Relaxed crystal structures

Ca2ZnGe3 (P63/mmc), relaxed in r2SCAN:
{"group": "P6_3/mmc", "cell": {"a": 4.173, "c": 17.703}, "sites": [["Ca", "4e", 0, 0, 0.1332], ["Zn", "2c", "1/3", "2/3", 0.25], ["Ge", "2d", "1/3", "2/3", 0.75], ["Ge", "4f", "1/3", "2/3", 0.0276]]}

LiBa2Ge3 (P6/mmm), relaxed in r2SCAN:
{"group": "P6/mmm", "cell": {"a": 8.84, "c": 4.972}, "sites": [["Ba", "1a", 0, 0, 0], ["Ba", "3f", 0.5, 0, 0], ["Li", "2d", "1/3", "2/3", 0.5], ["Ge", "6m", 0.1643, 0.3286, 0.5]]}

Li2MgGe3 (P2/m), relaxed in r2SCAN:
{"group": "P2/m", "cell": {"a": 4.858, "b": 2.986, "c": 7.248, "beta": 106.6}, "sites": [["Ge", "1a", 0, 0, 0], ["Ge", "2m", 0.2197, 0, 0.6521], ["Mg", "1e", 0.5, 0.5, 0], ["Li", "2n", 0.2673, 0.5, 0.3318]]}

MgAl2Ge3 (P2/m), relaxed in r2SCAN:
{"group": "P2/m", "cell": {"a": 4.905, "b": 3.051, "c": 7.206, "beta": 98.4}, "sites": [["Ge", "1a", 0, 0, 0], ["Ge", "2m", 0.35, 0, 0.6489], ["Mg", "1e", 0.5, 0.5, 0], ["Al", "2n", 0.1379, 0.5, 0.3314]]}

IrAl2Ge3 (I4cm), relaxed in PBEsol:
{"group": "I4cm", "cell": {"a": 6.289, "c": 10.307}, "sites": [["Ir", "4a", 0, 0, 0.25], ["Ge", "4a", 0, 0, 0.0036], ["Al", "8c", 0.3503, 0.8503, 0.1349], ["Ge", "8c", 0.3534, 0.8534, 0.8528]]}

MgAl2Ge3 (P2/m), relaxed in PBEsol:
{"group": "P2/m", "cell": {"a": 4.877, "b": 3.056, "c": 7.22, "beta": 98.49}, "sites": [["Ge", "1a", 0, 0, 0], ["Ge", "2m", 0.346, 0, 0.6504], ["Mg", "1e", 0.5, 0.5, 0], ["Al", "2n", 0.1427, 0.5, 0.3306]]}

Li2CdGe3 (I-42d), relaxed in r2SCAN:
{"group": "I-42d", "cell": {"a": 6.14, "c": 12.149}, "sites": [["Cd", "4a", 0, 0, 0], ["Ge", "4b", 0, 0, 0.5], ["Ge", "8d", 0.2738, 0.25, 0.125], ["Li", "8c", 0, 0, 0.2423]]}

GaAl2Ge3 (P2/m), relaxed in r2SCAN:
{"group": "P2/m", "cell": {"a": 4.784, "b": 3.06, "c": 7.299, "beta": 98}, "sites": [["Ge", "1a", 0, 0, 0], ["Ge", "2m", 0.3348, 0, 0.6476], ["Ga", "1e", 0.5, 0.5, 0], ["Al", "2n", 0.1569, 0.5, 0.3249]]}

Ca2GaGe3 (P63/mmc), relaxed in r2SCAN:
{"group": "P6_3/mmc", "cell": {"a": 4.125, "c": 18.506}, "sites": [["Ca", "4e", 0, 0, 0.1288], ["Ga", "2c", "1/3", "2/3", 0.25], ["Ge", "2d", "1/3", "2/3", 0.75], ["Ge", "4f", "1/3", "2/3", 0.0262]]}

Ca2GaGe3 (P63mc), relaxed in r2SCAN:
{"group": "P6_3mc", "cell": {"a": 4.081, "c": 19.046}, "sites": [["Ca", "2a", 0, 0, 0.131], ["Ca", "2a", 0, 0, 0.3704], ["Ga", "2b", "1/3", "2/3", 0.2681], ["Ge", "2b", "1/3", "2/3", 0.7333], ["Ge", "2b", "1/3", "2/3", 0.0268], ["Ge", "2b", "1/3", "2/3", 0.4735]]}
